Relaxed structures: I-42d CuBSe2(101) on Fd-3m Si(100)

2 cells of CuBSe2(101) on 4 of Si(100), with [010] along [001]; the film is strained by +3.0% and −1.2% in the plane and −1.0% along its normal. The learned potential PET-MAD placed the film on the substrate, for up to three pairs of terminations. DFT then relaxed up to 6 Å on each side of the interface, with the rest of the substrate held and the rest of the film rigid, and the same atoms of each slab alone.

The interface (16 B, 16 Cu, 8 H, 32 Se and 68 Si atoms), relaxed in r2SCAN+rVV10:
140
Lattice="3.8403 3.8403 0 -7.6806 7.6806 0 0 0 56" pbc="T T F"
H -1.918 5.5 7.252
H 1.923 5.5 7.252
H -5.758 9.34 7.252
H -1.918 9.34 7.252
H -1.926 3.691 8.402
H 1.915 3.691 8.402
H -5.766 7.531 8.402
H -1.926 7.531 8.402
Si -1.92 2.223 8.626
Si 1.92 2.223 8.626
Si -5.761 6.063 8.626
Si -1.92 6.063 8.626
Si -0.001 1.896 9.917
Si -3.842 5.736 9.917
Si -0.001 5.736 9.917
Si -3.842 9.576 9.917
Si 0 3.818 11.273
Si -3.84 7.658 11.273
Si 0 7.658 11.273
Si -3.84 11.498 11.273
Si -1.921 3.842 12.629
Si 1.92 3.842 12.629
Si -5.761 7.683 12.629
Si -1.921 7.683 12.629
Si -1.92 1.92 13.984
Si 1.92 1.92 13.984
Si -5.76 5.76 13.984
Si -1.92 5.76 13.984
Si 0 1.92 15.342
Si -3.84 5.76 15.342
Si 0 5.76 15.342
Si -3.84 9.601 15.342
Si 0 0 16.7
Si -3.84 3.84 16.7
Si 0 3.84 16.7
Si -3.84 7.681 16.7
Si -1.92 3.84 18.057
Si 1.92 3.84 18.057
Si -5.76 7.681 18.057
Si -1.92 7.681 18.057
Si -1.92 1.92 19.415
Si 1.92 1.92 19.415
Si -5.76 5.76 19.415
Si -1.92 5.76 19.415
Si 0 1.92 20.773
Si -3.84 5.76 20.773
Si 0 5.76 20.773
Si -3.84 9.601 20.773
Si 0 0 22.131
Si -3.84 3.84 22.131
Si 0 3.84 22.131
Si -3.84 7.681 22.131
Si -1.92 3.84 23.488
Si 1.92 3.84 23.488
Si -5.76 7.681 23.488
Si -1.92 7.681 23.488
Si -1.92 1.92 24.846
Si 1.92 1.92 24.846
Si -5.76 5.76 24.846
Si -1.92 5.76 24.846
Si -3.833 5.745 26.127
Si 0.003 1.914 26.186
Si -0.001 5.762 26.258
Si -3.847 9.623 26.251
Si -3.794 7.607 27.492
Si -0.042 0.066 27.636
Si -0.012 3.779 27.59
Si -3.795 3.926 27.555
Si -5.692 7.697 28.843
Si -1.893 7.672 28.871
Si -1.913 3.839 28.976
Si 1.848 4.011 29.016
Si -2.685 9.549 30
Si -1.187 5.814 30.106
Si -5.011 9.573 30.089
Si 1.189 5.909 30.419
Cu -5.414 7.472 31.171
Cu 1.705 3.715 31.347
Se 0.096 0.222 32.066
Se -2.403 5.751 32.08
Cu -3.894 9.236 32.194
Cu -2.049 3.261 32.343
Se 0.252 3.209 33.26
Se -1.705 8.886 33.281
B -1.635 6.824 33.689
B 0.4 1.172 33.782
Se 0.373 6.472 34.186
Se -5.273 8.421 34.214
B 0.816 4.558 34.778
B -4.952 6.423 34.792
Se 2.872 4.41 35.229
Se -2.912 6.273 35.24
Cu -2.595 4.022 35.924
Cu -4.485 9.824 35.947
Se -0.262 4.073 36.512
Se -2.184 9.842 36.525
Cu -0.249 1.762 37.115
Cu -2.169 7.523 37.115
Se 0.067 7.206 37.883
Se -5.694 9.127 37.883
B 0.205 5.147 38.255
B -5.555 7.067 38.255
Se 2.166 4.738 38.822
Se -3.594 6.658 38.822
B 2.578 2.778 39.39
B -3.182 4.698 39.39
Se -1.124 4.56 39.763
Se -3.044 10.32 39.763
Cu -0.815 2.326 40.533
Cu -2.735 8.086 40.533
Se 1.504 2.309 41.113
Se -0.416 8.07 41.113
Cu -0.401 5.755 41.697
Cu -6.162 7.675 41.697
Se 1.835 5.438 42.465
Se -3.926 7.358 42.465
B 1.974 3.379 42.837
B -3.787 5.299 42.837
Se -1.826 4.89 43.404
Se -3.747 10.65 43.404
B -1.408 2.924 43.954
B -3.328 8.684 43.954
Se 0.639 2.785 44.342
Se -1.282 8.545 44.342
Cu -0.985 6.312 45.178
Cu -6.746 8.232 45.178
Se 1.373 6.287 45.659
Se -4.388 8.207 45.659
Cu 1.273 4.005 46.291
Cu -4.487 5.926 46.291
Se 3.502 3.618 47.049
Se -2.258 5.538 47.049
B -1.946 3.423 47.406
B -3.867 9.184 47.406
B 0.676 1.229 47.904
B -1.245 6.99 47.904
Se -0.03 3.087 48.099
Se -1.95 8.848 48.099
Se 0.506 6.67 48.787
Se -5.254 8.59 48.787

The strained slab of I-42d CuBSe2(101) alone (16 B, 16 Cu and 32 Se atoms), relaxed in r2SCAN+rVV10:
64
Lattice="3.8403 3.8403 0 -7.6806 7.6806 0 0 0 30.24" pbc="T T F"
Se 0.149 0.393 6.604
Se -1.771 6.153 6.604
Cu 1.868 3.672 6.871
Cu -3.893 5.592 6.871
Cu -2.075 4.031 7.686
Cu -3.995 9.792 7.686
Se 0.117 3.276 8.197
Se -1.803 9.036 8.197
B 0.292 1.182 8.49
B -1.628 6.943 8.49
Se 0.369 6.582 9.061
Se -5.392 8.502 9.061
B 0.804 4.637 9.667
B -4.956 6.557 9.667
Se 2.845 4.48 10.047
Se -2.915 6.4 10.047
Cu -2.598 4.147 10.77
Cu -4.518 9.908 10.77
Se -0.283 4.176 11.381
Se -6.043 6.096 11.381
Cu -0.264 1.856 11.96
Cu -2.184 7.617 11.96
Se 0.052 7.3 12.728
Se -5.709 9.22 12.728
B 0.19 5.241 13.1
B -5.57 7.161 13.1
Se 2.151 4.832 13.667
Se -3.609 6.752 13.667
B 2.563 2.872 14.234
B -3.197 4.792 14.234
Se -1.139 4.654 14.607
Se -3.059 10.414 14.607
Cu -0.83 2.42 15.377
Cu -2.75 8.18 15.377
Se 1.489 2.403 15.957
Se -4.272 4.323 15.957
Cu -0.416 5.849 16.541
Cu -6.177 7.769 16.541
Se 1.82 5.532 17.309
Se -3.941 7.452 17.309
B 1.959 3.473 17.681
B -3.802 5.393 17.681
Se -1.841 4.984 18.248
Se -3.762 10.744 18.248
B -1.423 3.017 18.798
B -3.343 8.778 18.798
Se 0.624 2.879 19.186
Se -1.297 8.639 19.186
Cu -1 6.406 20.023
Cu -6.761 8.326 20.023
Se -2.482 2.541 20.503
Se -4.403 8.301 20.503
Cu 1.258 4.099 21.136
Cu -4.502 6.019 21.136
Se 3.487 3.712 21.894
Se -2.273 5.632 21.894
B -1.961 3.517 22.25
B -3.882 9.278 22.25
B 0.661 1.323 22.748
B -1.26 7.084 22.748
Se -0.045 3.181 22.944
Se -1.965 8.942 22.944
Se 0.491 6.764 23.631
Se -5.269 8.684 23.631

The interface (16 B, 16 Cu, 8 H, 32 Se and 68 Si atoms), relaxed in r2SCAN+rVV10:
140
Lattice="3.8403 3.8403 0 -7.6806 7.6806 0 0 0 56" pbc="T T F"
H -1.918 5.5 7.179
H 1.923 5.5 7.179
H -5.758 9.34 7.179
H -1.918 9.34 7.179
H -1.926 3.691 8.329
H 1.915 3.691 8.329
H -5.766 7.531 8.329
H -1.926 7.531 8.329
Si -1.92 2.223 8.553
Si 1.92 2.223 8.553
Si -5.761 6.063 8.553
Si -1.92 6.063 8.553
Si -0.001 1.896 9.844
Si -3.842 5.736 9.844
Si -0.001 5.736 9.844
Si -3.842 9.576 9.844
Si 0 3.818 11.2
Si -3.84 7.658 11.2
Si 0 7.658 11.2
Si -3.84 11.498 11.2
Si -1.921 3.842 12.556
Si 1.92 3.842 12.556
Si -5.761 7.683 12.556
Si -1.921 7.683 12.556
Si -1.92 1.92 13.911
Si 1.92 1.92 13.911
Si -5.76 5.76 13.911
Si -1.92 5.76 13.911
Si 0 1.92 15.269
Si -3.84 5.76 15.269
Si 0 5.76 15.269
Si -3.84 9.601 15.269
Si 0 0 16.627
Si -3.84 3.84 16.627
Si 0 3.84 16.627
Si -3.84 7.681 16.627
Si -1.92 3.84 17.984
Si 1.92 3.84 17.984
Si -5.76 7.681 17.984
Si -1.92 7.681 17.984
Si -1.92 1.92 19.342
Si 1.92 1.92 19.342
Si -5.76 5.76 19.342
Si -1.92 5.76 19.342
Si 0 1.92 20.7
Si -3.84 5.76 20.7
Si 0 5.76 20.7
Si -3.84 9.601 20.7
Si 0 0 22.058
Si -3.84 3.84 22.058
Si 0 3.84 22.058
Si -3.84 7.681 22.058
Si -1.92 3.84 23.415
Si 1.92 3.84 23.415
Si -5.76 7.681 23.415
Si -1.92 7.681 23.415
Si -1.92 1.92 24.773
Si 1.92 1.92 24.773
Si -5.76 5.76 24.773
Si -1.92 5.76 24.773
Si -0.004 1.937 26.039
Si -3.824 5.735 26.121
Si -0.022 5.794 26.202
Si -3.834 9.569 26.162
Si 0.01 0.074 27.386
Si -0.045 3.769 27.45
Si -3.764 7.598 27.521
Si -3.888 3.915 27.611
Si 1.927 3.823 28.716
Si -5.769 7.652 28.733
Si -1.899 3.79 28.918
Si -1.948 7.734 29.091
Si -5.095 9.602 29.867
Si 1.212 5.647 29.975
Si -1.2 5.655 30.15
Si -2.703 9.827 30.25
Se 1.164 1.662 31.701
Se -0.565 7.781 31.9
B -6.224 7.078 32.034
B -0.809 5.786 32.153
Se 1.334 5.114 32.415
Se -4.228 7.035 32.546
B 1.908 3.099 33.091
B -3.834 5.194 33.359
Se -3.763 10.666 33.572
Se -1.821 5.011 33.73
Cu -1.55 2.663 34.166
Cu -3.482 8.435 34.316
Se 0.789 2.748 34.832
Se -1.162 8.55 34.981
Cu -6.893 8.113 35.464
Cu -1.061 6.26 35.581
Se 1.168 5.861 36.215
Se -4.654 7.795 36.273
B 1.263 3.803 36.607
B -4.51 5.748 36.665
Se 3.22 3.401 37.202
Se -2.54 5.321 37.202
B -2.128 3.361 37.77
B -4.048 9.121 37.77
Se -0.069 3.223 38.143
Se -1.99 8.983 38.143
Cu 0.239 0.989 38.912
Cu -1.681 6.749 38.912
Se 0.638 6.733 39.493
Se -5.123 8.653 39.493
Cu 0.653 4.418 40.076
Cu -5.107 6.338 40.076
Se 2.889 4.101 40.844
Se -2.871 6.021 40.844
B -2.733 3.962 41.216
B -4.653 9.723 41.216
Se -0.772 3.553 41.783
Se -2.692 9.313 41.783
B -0.36 1.593 42.351
B -2.28 7.353 42.351
Se -0.221 7.215 42.724
Se -5.982 9.135 42.724
Cu 0.087 4.981 43.494
Cu -5.673 6.901 43.494
Se 2.408 4.962 44.066
Se -3.352 6.882 44.066
Cu 2.395 2.655 44.664
Cu -3.366 4.575 44.664
Se -1.122 4.25 45.41
Se -3.043 10.01 45.41
B -0.966 2.203 45.782
B -2.887 7.964 45.782
Se 0.992 1.772 46.366
Se -0.928 7.532 46.366
B -0.569 5.546 46.962
B -6.33 7.466 46.962
Se 1.526 5.356 47.255
Se -4.234 7.276 47.255
Cu 2.28 3.17 47.753
Cu -3.48 5.09 47.753
Cu -1.923 3.282 48.56
Cu -3.843 9.043 48.56
Se -1.379 5.408 48.844
Se -7.14 7.328 48.844

The strained slab of I-42d CuBSe2(101) alone (16 B, 16 Cu and 32 Se atoms), relaxed in r2SCAN+rVV10:
64
Lattice="3.8403 3.8403 0 -7.6806 7.6806 0 0 0 30.24" pbc="T T F"
Se 1.169 1.875 6.619
Se -0.751 7.635 6.619
Se 1.396 5.176 7.292
Se -4.364 7.096 7.292
B -0.458 5.901 7.549
B -6.218 7.821 7.549
B 1.733 3.271 7.993
B -4.027 5.191 7.993
Se -1.923 4.863 8.339
Se -3.843 10.623 8.339
Cu -1.533 2.644 9.094
Cu -3.453 8.404 9.094
Se 0.765 2.747 9.737
Se -1.155 8.507 9.737
Cu -1.132 6.136 10.171
Cu -6.893 8.056 10.171
Se 1.105 5.851 11.05
Se -4.655 7.771 11.051
B 1.247 3.804 11.435
B -4.513 5.723 11.435
Se 3.217 3.391 11.99
Se -2.543 5.312 11.99
B -2.131 3.351 12.558
B -4.051 9.112 12.558
Se -0.072 3.213 12.93
Se -1.993 8.974 12.93
Cu 0.236 0.98 13.7
Cu -1.684 6.74 13.7
Se 0.635 6.723 14.28
Se -5.126 8.643 14.28
Cu 0.65 4.408 14.864
Cu -5.111 6.328 14.864
Se 2.886 4.092 15.632
Se -2.874 6.012 15.632
B -2.736 3.953 16.004
B -4.656 9.713 16.004
Se -0.775 3.544 16.571
Se -2.695 9.304 16.571
B -0.363 1.583 17.139
B -2.283 7.344 17.139
Se -0.224 7.206 17.512
Se -5.985 9.126 17.512
Cu 0.084 4.972 18.282
Cu -5.676 6.892 18.282
Se 2.405 4.953 18.854
Se -3.355 6.873 18.854
Cu 2.392 2.646 19.452
Cu -3.369 4.566 19.452
Se -1.125 4.24 20.197
Se -3.046 10.001 20.197
B -0.969 2.194 20.57
B -2.89 7.954 20.57
Se 0.989 1.762 21.154
Se -0.931 7.523 21.154
B -0.572 5.536 21.75
B -6.333 7.457 21.75
Se 1.523 5.346 22.043
Se -4.237 7.266 22.043
Cu 2.277 3.161 22.54
Cu -3.483 5.081 22.54
Cu -1.926 3.273 23.348
Cu -3.846 9.033 23.348
Se -1.382 5.398 23.632
Se -7.143 7.319 23.632
